Hexagonal Lu3RuGa2Zn3 from first principles

This crystal was built from Sc3RuGa2Al3 (P-62m; itself a constructed crystal) by replacing Al by Zn, then replacing Sc by Lu.

Method
Our DFT code relaxed the cell in r2SCAN, with our DFT code's soft PAW datasets, plane waves to 500 eV, Gaussian smearing of 0.1 eV. A copy was also relaxed with the hybrid HSE06 (our DFT code) and PBEsol (our DFT code).

Computing times, on virtual CPUs of a shared AMD EPYC server
Method | k-points | One run
r2SCAN (our DFT code) | 6×6×8 | 72 s on 1 CPU
r2SCAN (GPAW) | 6×6×8 | not given
PBEsol (our DFT code) | 6×6×8 | 60 s on 1 CPU
r2SCAN+SOC (our DFT code) | 6×6×8 | 2.3 min on 2 CPUs
HSE06 (our DFT code) | 6×6×8 | 1.8 min on 8 CPUs
PBEsol+DMFT (w2dynamics) | 8×6×6 | not given
One run is the wall time to compute the 9-atom cell from scratch, at fixed geometry with those k-points, plus any analysis of its bands, orbitals and charges, which differs between methods. DMFT's k-points and times are for primitive cells, which can have fewer atoms, and one run covers its bands and all the iterations of its loop.

HSE06 tends to make a metal's bands too wide and its moments too large, so a GGA is often nearer to measurement. The density of states is a broadened average over interpolated bands, and can be 20% or more from the value at the Fermi level itself.

Properties
Property | Method and value
Formation energy (eV/atom) | r2SCAN gives −0.469, HSE06 gives −0.454, PBEsol gives −0.419
Volume per atom (Å³) | r2SCAN gives 18.55, HSE06 gives 19.17, PBEsol gives 18.14
Bulk modulus (GPa) | r2SCAN gives 91, HSE06 gives 82, PBEsol gives 93
Density of states at E_F (states/eV per atom) | r2SCAN gives 0.81, HSE06 gives 0.69, PBEsol gives 0.85
Shear modulus (GPa) | r2SCAN gives 39, HSE06 gives 35, PBEsol gives 38
Debye temperature from elasticity (K) | r2SCAN gives 253, HSE06 gives 243, PBEsol gives 249

It has no band gap in r2SCAN. It has none in HSE06 either. r2SCAN-L in the program VASP has no result, as it failed a test of convergence. Dynamical mean-field theory (PBEsol+DMFT in w2dynamics; U = 4.7 eV and J = 0.62 eV on Ru d; no 4f states) describes the paramagnet at 600 K. Such results depend on U and J. The paramagnet is a Fermi liquid. It has a mass enhancement of 1.0 and no large unscreened d moment.

Stability
At 0 K, PBEsol finds no imaginary vibration at the zone centre.

Structure
The crystal is hexagonal (P-62m). Its primitive cell in fractional coordinates:
a, b, c = 6.791, 6.791, 4.181 Å; α, β, γ = 90°, 90°, 120°
Zn 0.7631 0 0.5
Zn 0.2369 0.2369 0.5
Zn 0 0.7631 0.5
Lu 0.4064 0 0
Lu 0.5936 0.5936 0
Lu 0 0.4064 0
Ga 0.3333 0.6667 0.5
Ga 0.6667 0.3333 0.5
Ru 0 0 0